Relaxed structures: F-43m BeTe(111)B on I222 Ag2BaSnSe4(010)

8 cells of BeTe(111)B on 2 of Ag2BaSnSe4(010), with [10-1] along [001]; the film is strained by +4.6% and +3.3% in the plane and −1.5% along its normal. The learned potential PET-MAD placed the film on the substrate, for up to three pairs of terminations. DFT then relaxed up to 6 Å on each side of the interface, with the rest of the substrate held and the rest of the film rigid, and the same atoms of each slab alone.

The interface (24 Ag, 12 Ba, 56 Be, 48 Se, 12 Sn and 56 Te atoms), relaxed in r2SCAN+rVV10:
208
Lattice="0 8.3494 0 -14.2779 0 0 0 0 57.6" pbc="T T F"
Se -8.528 1.61 6.884
Se -1.389 1.61 6.884
Se -12.883 6.733 6.89
Se -5.744 6.733 6.89
Sn -14.273 0.002 8.25
Sn -7.134 0.002 8.25
Ag -10.54 1.453 8.425
Ag -3.401 1.453 8.425
Ag -10.865 6.893 8.423
Ag -3.726 6.893 8.423
Ba -7.138 4.172 8.535
Ba 0.001 4.172 8.535
Se -12.731 1.433 9.746
Se -5.592 1.433 9.746
Se -8.678 6.924 9.752
Se -1.539 6.924 9.752
Se -9.234 2.707 10.706
Se -2.095 2.707 10.706
Se -12.181 5.639 10.706
Se -5.042 5.639 10.706
Ba -10.708 0 12.162
Ba -3.57 0 12.162
Ag -7.139 2.683 12.162
Ag 0 2.683 12.162
Sn -10.708 4.175 12.162
Sn -3.57 4.175 12.162
Ag -7.139 5.667 12.162
Ag 0 5.667 12.162
Se -12.173 2.722 13.64
Se -5.034 2.722 13.64
Se -9.244 5.627 13.64
Se -2.105 5.627 13.64
Se -8.604 1.453 14.422
Se -1.465 1.453 14.422
Se -12.813 6.897 14.422
Se -5.674 6.897 14.422
Sn -7.139 0 15.901
Sn 0 0 15.901
Ag -10.708 1.492 15.901
Ag -3.57 1.492 15.901
Ba -7.139 4.175 15.901
Ba 0 4.175 15.901
Ag -10.708 6.858 15.901
Ag -3.57 6.858 15.901
Se -12.813 1.453 17.38
Se -5.674 1.453 17.38
Se -8.604 6.897 17.38
Se -1.465 6.897 17.38
Se -9.244 2.722 18.162
Se -2.105 2.722 18.162
Se -12.173 5.627 18.162
Se -5.034 5.627 18.162
Ba -10.708 0 19.64
Ba -3.57 0 19.64
Ag -7.139 2.683 19.64
Ag 0 2.683 19.64
Sn -10.708 4.175 19.64
Sn -3.57 4.175 19.64
Ag -7.139 5.667 19.64
Ag 0 5.667 19.64
Se -12.173 2.722 21.119
Se -5.034 2.722 21.119
Se -9.244 5.627 21.119
Se -2.105 5.627 21.119
Se -8.604 1.453 21.901
Se -1.465 1.453 21.901
Se -12.813 6.897 21.901
Se -5.674 6.897 21.901
Ag -10.608 6.93 23.277
Sn -14.27 0.001 23.376
Sn -7.108 0.036 23.392
Ag -10.752 1.486 23.356
Ba -0.073 4.141 23.378
Ba -7.068 4.204 23.401
Ag -3.597 6.933 23.359
Ag -3.45 1.533 23.524
Se -1.528 6.894 24.821
Se -12.831 1.444 24.889
Se -5.61 1.461 24.858
Se -8.581 6.927 24.871
Se -12.341 5.853 25.482
Se -9.02 2.571 25.558
Se -1.843 2.702 25.992
Se -5.389 5.779 26.215
Sn -10.766 4.152 26.444
Ag -0.062 5.557 27.021
Ba -10.688 0.022 27.148
Sn -3.544 4.22 27.154
Ba -3.388 8.311 27.228
Ag -7.428 3.678 27.404
Se -5.222 2.498 28.153
Se -12.054 2.866 28.228
Se -9.409 5.454 28.216
Ag -0.522 3.154 28.609
Se -1.989 5.584 28.649
Ag -6.421 6.02 28.635
Be -10.759 4.186 29.331
Be -4.916 2.496 30.252
Te -10.786 0.14 31.134
Te -3.702 0.215 31.192
Te -0.117 2.252 31.236
Te -7.191 6.403 31.229
Te -7.195 2.241 31.314
Te -0.088 6.432 31.272
Te -3.718 4.253 31.46
Te -10.79 4.301 31.61
Be -8.456 0.124 32.029
Be -1.261 0.156 32.045
Be -11.999 2.131 32.087
Be -8.321 4.331 32.13
Be -1.194 4.326 32.119
Be -4.9 6.428 32.1
Be -12.031 6.531 32.117
Be -4.865 2.188 32.393
Te -8.405 0.128 34.51
Te -1.283 0.151 34.525
Te -4.838 6.417 34.549
Te -11.992 2.196 34.554
Te -8.378 4.322 34.574
Te -1.269 4.313 34.567
Te -11.979 6.422 34.572
Te -4.845 2.207 34.713
Be -13.163 0.138 35.332
Be -6.024 0.138 35.332
Be -9.593 2.225 35.332
Be -2.454 2.225 35.332
Be -13.163 4.312 35.332
Be -6.024 4.312 35.332
Be -9.593 6.4 35.332
Be -2.454 6.4 35.332
Te -13.166 0.137 37.776
Te -6.027 0.137 37.776
Te -9.597 2.225 37.776
Te -2.458 2.225 37.776
Te -13.166 4.312 37.776
Te -6.027 4.312 37.776
Te -9.597 6.399 37.776
Te -2.458 6.399 37.776
Be -10.783 0.138 38.544
Be -3.644 0.138 38.544
Be -7.214 2.225 38.544
Be -0.075 2.225 38.544
Be -10.783 4.312 38.544
Be -3.644 4.312 38.544
Be -7.214 6.4 38.544
Be -0.075 6.4 38.544
Te -10.787 0.137 40.988
Te -3.648 0.137 40.988
Te -7.217 2.225 40.988
Te -0.078 2.225 40.988
Te -10.787 4.312 40.988
Te -3.648 4.312 40.988
Te -7.217 6.399 40.988
Te -0.078 6.399 40.988
Be -8.403 0.138 41.756
Be -1.264 0.138 41.756
Be -11.973 2.225 41.756
Be -4.834 2.225 41.756
Be -8.403 4.312 41.756
Be -1.264 4.312 41.756
Be -11.973 6.4 41.756
Be -4.834 6.4 41.756
Te -8.407 0.137 44.2
Te -1.268 0.137 44.2
Te -11.976 2.225 44.2
Te -4.838 2.225 44.2
Te -8.407 4.312 44.2
Te -1.268 4.312 44.2
Te -11.976 6.399 44.2
Te -4.838 6.399 44.2
Be -13.163 0.138 44.967
Be -6.024 0.138 44.967
Be -9.593 2.225 44.967
Be -2.454 2.225 44.967
Be -13.163 4.312 44.967
Be -6.024 4.312 44.967
Be -9.593 6.4 44.967
Be -2.454 6.4 44.967
Te -13.144 0.143 47.402
Te -6.007 0.133 47.402
Te -9.584 2.226 47.404
Te -2.438 2.225 47.392
Te -13.145 4.308 47.402
Te -6.005 4.318 47.402
Te -9.577 6.399 47.392
Te -2.445 6.401 47.404
Be -7.192 2.228 48.121
Be -0.053 6.402 48.121
Be -10.757 0.131 48.205
Be -3.621 0.147 48.208
Be -0.061 2.227 48.208
Be -10.76 4.322 48.208
Be -3.618 4.306 48.205
Be -7.2 6.402 48.208
Te -7.182 2.225 50.621
Te -0.043 6.399 50.621
Te -3.652 0.079 50.671
Te -10.794 0.198 50.669
Be -1.302 0.274 50.716
Te -14.238 2.224 50.668
Be -4.645 2.226 50.718
Be -1.305 4.173 50.718
Te -10.791 4.254 50.671
Be -8.441 4.449 50.716
Te -3.655 4.373 50.669
Be -11.784 6.4 50.718
Te -7.099 6.398 50.668
Be -8.444 8.348 50.718

The strained slab of F-43m BeTe(111)B alone (56 Be and 56 Te atoms), relaxed in r2SCAN+rVV10:
112
Lattice="0 8.3494 0 -14.2779 0 0 0 0 33.6" pbc="T T F"
Be -8.387 4.244 6.636
Te -10.811 0.118 7.344
Te -3.709 0.177 7.404
Be -2.447 2.188 7.389
Te -0.134 2.238 7.404
Te -3.627 4.301 7.357
Te -0.085 6.41 7.422
Te -7.279 2.297 7.506
Te -10.644 4.313 7.483
Te -7.282 6.262 7.479
Be -8.587 0.131 8.27
Be -1.207 0.072 8.323
Be -11.61 2.149 8.332
Be -4.857 2.272 8.306
Be -1.181 4.394 8.329
Be -12.063 6.567 8.297
Be -4.935 6.218 8.354
Be -8.427 4.298 8.703
Te -8.391 0.132 10.735
Te -11.953 2.233 10.746
Te -1.267 0.137 10.776
Te -4.847 2.236 10.761
Te -1.264 4.316 10.78
Te -11.956 6.395 10.756
Te -4.837 6.388 10.76
Te -8.397 4.313 10.984
Be -13.151 0.139 11.547
Be -6.012 0.139 11.547
Be -9.582 2.226 11.547
Be -2.443 2.226 11.547
Be -13.151 4.313 11.547
Be -6.012 4.313 11.547
Be -9.582 6.4 11.547
Be -2.443 6.4 11.547
Te -13.155 0.138 13.992
Te -6.016 0.138 13.992
Te -9.585 2.225 13.992
Te -2.446 2.225 13.992
Te -13.155 4.313 13.992
Te -6.016 4.313 13.992
Te -9.585 6.4 13.992
Te -2.446 6.4 13.992
Be -10.771 0.139 14.759
Be -3.632 0.139 14.759
Be -7.202 2.226 14.759
Be -0.063 2.226 14.759
Be -10.771 4.313 14.759
Be -3.632 4.313 14.759
Be -7.202 6.4 14.759
Be -0.063 6.4 14.759
Te -10.775 0.138 17.203
Te -3.636 0.138 17.203
Te -7.205 2.225 17.203
Te -0.067 2.225 17.203
Te -10.775 4.313 17.203
Te -3.636 4.313 17.203
Te -7.205 6.4 17.203
Te -0.067 6.4 17.203
Be -8.392 0.139 17.971
Be -1.253 0.139 17.971
Be -11.961 2.226 17.971
Be -4.822 2.226 17.971
Be -8.392 4.313 17.971
Be -1.253 4.313 17.971
Be -11.961 6.4 17.971
Be -4.822 6.4 17.971
Te -8.395 0.138 20.415
Te -1.256 0.138 20.415
Te -11.965 2.225 20.415
Te -4.826 2.225 20.415
Te -8.395 4.313 20.415
Te -1.256 4.313 20.415
Te -11.965 6.4 20.415
Te -4.826 6.4 20.415
Be -13.151 0.139 21.182
Be -6.012 0.139 21.182
Be -9.582 2.226 21.182
Be -2.443 2.226 21.182
Be -13.151 4.313 21.182
Be -6.012 4.313 21.182
Be -9.582 6.4 21.182
Be -2.443 6.4 21.182
Te -13.132 0.144 23.617
Te -5.995 0.134 23.617
Te -9.572 2.227 23.619
Te -2.426 2.225 23.607
Te -13.134 4.308 23.617
Te -5.993 4.319 23.617
Te -9.565 6.4 23.607
Te -2.433 6.402 23.619
Be -7.18 2.228 24.336
Be -0.041 6.403 24.336
Be -10.746 0.132 24.421
Be -3.609 0.148 24.423
Be -0.05 2.228 24.423
Be -10.748 4.322 24.423
Be -3.607 4.306 24.421
Be -7.189 6.402 24.423
Te -7.17 2.225 26.836
Te -0.031 6.4 26.836
Te -3.641 0.08 26.886
Te -10.782 0.199 26.884
Be -1.29 0.275 26.931
Te -14.226 2.224 26.883
Be -4.633 2.226 26.933
Be -1.293 4.174 26.933
Te -10.78 4.255 26.886
Be -8.429 4.449 26.931
Te -3.643 4.374 26.884
Be -11.772 6.401 26.933
Te -7.088 6.399 26.883
Be -8.432 8.348 26.933

The interface (24 Ag, 12 Ba, 56 Be, 48 Se, 12 Sn and 56 Te atoms), relaxed in r2SCAN+rVV10:
208
Lattice="0 8.3494 0 -14.2779 0 0 0 0 60.48" pbc="T T F"
Se -8.528 1.61 6.681
Se -1.389 1.61 6.681
Se -12.883 6.733 6.687
Se -5.744 6.733 6.687
Sn -14.273 0.002 8.047
Sn -7.134 0.002 8.047
Ag -10.54 1.453 8.222
Ag -3.401 1.453 8.222
Ag -10.865 6.893 8.22
Ag -3.726 6.893 8.22
Ba -7.138 4.172 8.333
Ba 0.001 4.172 8.333
Se -12.731 1.433 9.543
Se -5.592 1.433 9.543
Se -8.678 6.924 9.549
Se -1.539 6.924 9.549
Se -9.234 2.707 10.504
Se -2.095 2.707 10.504
Se -12.181 5.639 10.503
Se -5.042 5.639 10.503
Ba -10.708 0 11.959
Ba -3.57 0 11.959
Ag -7.139 2.683 11.959
Ag 0 2.683 11.959
Sn -10.708 4.175 11.959
Sn -3.57 4.175 11.959
Ag -7.139 5.667 11.959
Ag 0 5.667 11.959
Se -12.173 2.722 13.438
Se -5.034 2.722 13.438
Se -9.244 5.627 13.438
Se -2.105 5.627 13.438
Se -8.604 1.453 14.22
Se -1.465 1.453 14.22
Se -12.813 6.897 14.22
Se -5.674 6.897 14.22
Sn -7.139 0 15.698
Sn 0 0 15.698
Ag -10.708 1.492 15.698
Ag -3.57 1.492 15.698
Ba -7.139 4.175 15.698
Ba 0 4.175 15.698
Ag -10.708 6.858 15.698
Ag -3.57 6.858 15.698
Se -12.813 1.453 17.177
Se -5.674 1.453 17.177
Se -8.604 6.897 17.177
Se -1.465 6.897 17.177
Se -9.244 2.722 17.959
Se -2.105 2.722 17.959
Se -12.173 5.627 17.959
Se -5.034 5.627 17.959
Ba -10.708 0 19.437
Ba -3.57 0 19.437
Ag -7.139 2.683 19.437
Ag 0 2.683 19.437
Sn -10.708 4.175 19.437
Sn -3.57 4.175 19.437
Ag -7.139 5.667 19.437
Ag 0 5.667 19.437
Se -12.173 2.722 20.916
Se -5.034 2.722 20.916
Se -9.244 5.627 20.916
Se -2.105 5.627 20.916
Se -8.604 1.453 21.698
Se -1.465 1.453 21.698
Se -12.813 6.897 21.698
Se -5.674 6.897 21.698
Sn -7.134 0.003 23.174
Ag -10.69 1.498 23.156
Ag -3.558 1.474 23.191
Ba -7.126 4.171 23.202
Ba -0.014 4.175 23.158
Ag -3.613 6.85 23.208
Ag -10.701 6.853 23.156
Sn -0.01 8.341 23.152
Se -12.798 1.467 24.585
Se -8.603 6.891 24.632
Se -1.493 6.9 24.631
Se -5.659 1.43 24.665
Se -2.081 2.636 25.489
Se -12.197 5.644 25.482
Se -5.154 5.612 25.646
Se -9.1 2.793 25.661
Ba -10.731 0.046 26.73
Ag -14.202 2.699 26.815
Ag -0.059 5.58 26.827
Ba -3.553 8.274 26.918
Ag -6.954 2.734 27.018
Sn -3.552 4.108 26.99
Sn -10.721 4.241 27.05
Ag -7.302 5.627 27.027
Se -12.192 2.631 28.325
Se -2.057 5.606 28.35
Se -4.887 2.568 28.479
Se -9.394 5.887 28.456
Te -13.694 1.102 31.128
Te -13.681 5.348 31.093
Te -6.554 5.304 31.093
Te -6.654 1.117 31.159
Te -10.073 3.219 31.205
Te -3.003 7.526 31.167
Be -11.593 1.654 32.147
Be -14.273 3.242 32.074
Be -7.736 3.237 32.078
Be -11.594 4.808 32.116
Be -4.479 5.885 32.095
Be -7.188 7.357 32.14
Be -0.595 7.41 32.061
Be -4.536 0.686 32.158
Te -0.621 3.244 34.425
Te -4.157 5.328 34.435
Te -11.304 1.126 34.473
Te -4.179 1.197 34.476
Te -7.73 3.244 34.495
Te -11.3 5.348 34.454
Te -7.77 7.4 34.475
Te -0.606 7.415 34.481
Be -1.776 1.138 35.212
Be -8.911 1.175 35.22
Be -12.498 3.244 35.229
Be -5.38 3.264 35.229
Be -8.918 5.298 35.227
Be -1.776 5.353 35.214
Be -12.523 7.41 35.224
Be -5.359 7.42 35.234
Te -8.924 1.157 37.672
Te -1.785 1.157 37.672
Te -12.494 3.244 37.672
Te -5.355 3.244 37.672
Te -8.924 5.331 37.672
Te -1.785 5.331 37.672
Te -12.494 7.419 37.672
Te -5.355 7.419 37.672
Be -13.68 1.157 38.44
Be -6.541 1.157 38.44
Be -10.11 3.244 38.44
Be -2.971 3.244 38.44
Be -13.68 5.332 38.44
Be -6.541 5.332 38.44
Be -10.11 7.419 38.44
Be -2.971 7.419 38.44
Te -13.683 1.157 40.884
Te -6.545 1.157 40.884
Te -10.114 3.244 40.884
Te -2.975 3.244 40.884
Te -13.683 5.331 40.884
Te -6.545 5.331 40.884
Te -10.114 7.419 40.884
Te -2.975 7.419 40.884
Be -11.3 1.157 41.651
Be -4.161 1.157 41.651
Be -7.731 3.244 41.651
Be -0.592 3.244 41.651
Be -11.3 5.332 41.651
Be -4.161 5.332 41.651
Be -7.731 7.419 41.651
Be -0.592 7.419 41.651
Te -11.304 1.157 44.095
Te -4.165 1.157 44.095
Te -7.734 3.244 44.095
Te -0.595 3.244 44.095
Te -11.304 5.331 44.095
Te -4.165 5.331 44.095
Te -7.734 7.419 44.095
Te -0.595 7.419 44.095
Be -8.921 1.157 44.863
Be -1.782 1.157 44.863
Be -12.49 3.244 44.863
Be -5.351 3.244 44.863
Be -8.921 5.332 44.863
Be -1.782 5.332 44.863
Be -12.49 7.419 44.863
Be -5.351 7.419 44.863
Te -8.924 1.157 47.307
Te -1.785 1.157 47.307
Te -12.494 3.244 47.307
Te -5.355 3.244 47.307
Te -8.924 5.331 47.307
Te -1.785 5.331 47.307
Te -12.494 7.419 47.307
Te -5.355 7.419 47.307
Be -13.68 1.158 48.018
Be -10.106 3.239 48.031
Be -2.967 3.251 48.031
Be -6.541 5.333 48.018
Be -10.106 7.426 48.031
Be -2.967 7.414 48.031
Be -6.539 1.158 48.052
Be -13.678 5.333 48.052
Te -2.978 3.23 50.525
Te -10.12 3.26 50.524
Te -10.117 7.405 50.525
Te -2.981 7.434 50.524
Te -13.687 1.155 50.588
Te -6.481 1.156 50.571
Te -13.619 5.331 50.571
Te -6.548 5.33 50.588
Be -11.224 1.154 50.729
Be -7.755 3.169 50.747
Be -0.614 3.315 50.75
Be -4.085 5.329 50.729
Be -0.616 7.343 50.747
Be -7.753 7.49 50.75
Be -4.084 1.159 51.62
Be -11.223 5.333 51.62
Te -3.864 1.139 53.828
Te -11.003 5.314 53.828

The strained slab of F-43m BeTe(111)B alone (56 Be and 56 Te atoms), relaxed in r2SCAN+rVV10:
112
Lattice="0 8.3494 0 -14.2779 0 0 0 0 35.84" pbc="T T F"
Te -13.708 1.14 6.572
Te -6.568 1.168 6.572
Te -10.106 3.24 6.573
Te -13.707 5.34 6.574
Te -6.567 5.317 6.572
Te -2.967 7.418 6.57
Be -7.744 3.242 7.513
Be -0.606 7.415 7.514
Be -4.472 0.625 7.57
Be -11.612 1.683 7.572
Be -0.005 3.24 7.57
Be -11.611 4.797 7.572
Be -4.471 5.861 7.572
Be -7.143 7.417 7.569
Te -11.294 1.137 9.903
Te -4.155 1.174 9.901
Te -7.736 3.244 9.933
Te -0.619 3.242 9.905
Te -11.295 5.347 9.903
Te -4.156 5.313 9.902
Te -7.756 7.418 9.905
Te -0.598 7.417 9.934
Be -1.769 1.131 10.671
Be -8.907 1.18 10.671
Be -12.491 3.242 10.683
Be -5.377 3.243 10.67
Be -8.907 5.306 10.671
Be -1.769 5.354 10.671
Be -12.516 7.417 10.67
Be -5.351 7.418 10.682
Te -8.912 1.156 13.121
Te -1.773 1.156 13.121
Te -12.482 3.243 13.121
Te -5.343 3.243 13.121
Te -8.912 5.331 13.121
Te -1.773 5.331 13.121
Te -12.482 7.418 13.121
Te -5.343 7.418 13.121
Be -13.668 1.157 13.888
Be -6.529 1.157 13.888
Be -10.099 3.244 13.888
Be -2.96 3.244 13.888
Be -13.668 5.331 13.888
Be -6.529 5.331 13.888
Be -10.099 7.419 13.888
Be -2.96 7.419 13.888
Te -13.672 1.156 16.332
Te -6.533 1.156 16.332
Te -10.102 3.243 16.332
Te -2.963 3.243 16.332
Te -13.672 5.331 16.332
Te -6.533 5.331 16.332
Te -10.102 7.418 16.332
Te -2.963 7.418 16.332
Be -11.289 1.157 17.1
Be -4.15 1.157 17.1
Be -7.719 3.244 17.1
Be -0.58 3.244 17.1
Be -11.289 5.331 17.1
Be -4.15 5.331 17.1
Be -7.719 7.419 17.1
Be -0.58 7.419 17.1
Te -11.292 1.156 19.544
Te -4.153 1.156 19.544
Te -7.723 3.243 19.544
Te -0.584 3.243 19.544
Te -11.292 5.331 19.544
Te -4.153 5.331 19.544
Te -7.723 7.418 19.544
Te -0.584 7.418 19.544
Be -8.909 1.157 20.311
Be -1.77 1.157 20.311
Be -12.478 3.244 20.311
Be -5.339 3.244 20.311
Be -8.909 5.331 20.311
Be -1.77 5.331 20.311
Be -12.478 7.419 20.311
Be -5.339 7.419 20.311
Te -8.912 1.156 22.755
Te -1.773 1.156 22.755
Te -12.482 3.243 22.755
Te -5.343 3.243 22.755
Te -8.912 5.331 22.755
Te -1.773 5.331 22.755
Te -12.482 7.418 22.755
Te -5.343 7.418 22.755
Be -13.668 1.158 23.467
Be -6.527 1.158 23.5
Be -10.094 3.238 23.479
Be -2.956 3.251 23.479
Be -13.666 5.332 23.5
Be -6.529 5.332 23.467
Be -10.095 7.426 23.479
Be -2.955 7.413 23.479
Te -13.675 1.154 26.036
Te -6.469 1.155 26.019
Te -2.966 3.229 25.974
Te -10.109 3.259 25.973
Te -13.608 5.33 26.019
Te -6.536 5.329 26.036
Te -10.105 7.404 25.974
Te -2.97 7.434 25.973
Be -11.212 1.154 26.177
Be -7.744 3.168 26.195
Be -0.603 3.315 26.198
Be -4.073 5.328 26.177
Be -0.605 7.343 26.195
Be -7.742 7.49 26.198
Be -4.072 1.158 27.069
Be -11.211 5.333 27.069
Te -3.852 1.138 29.277
Te -10.991 5.313 29.277
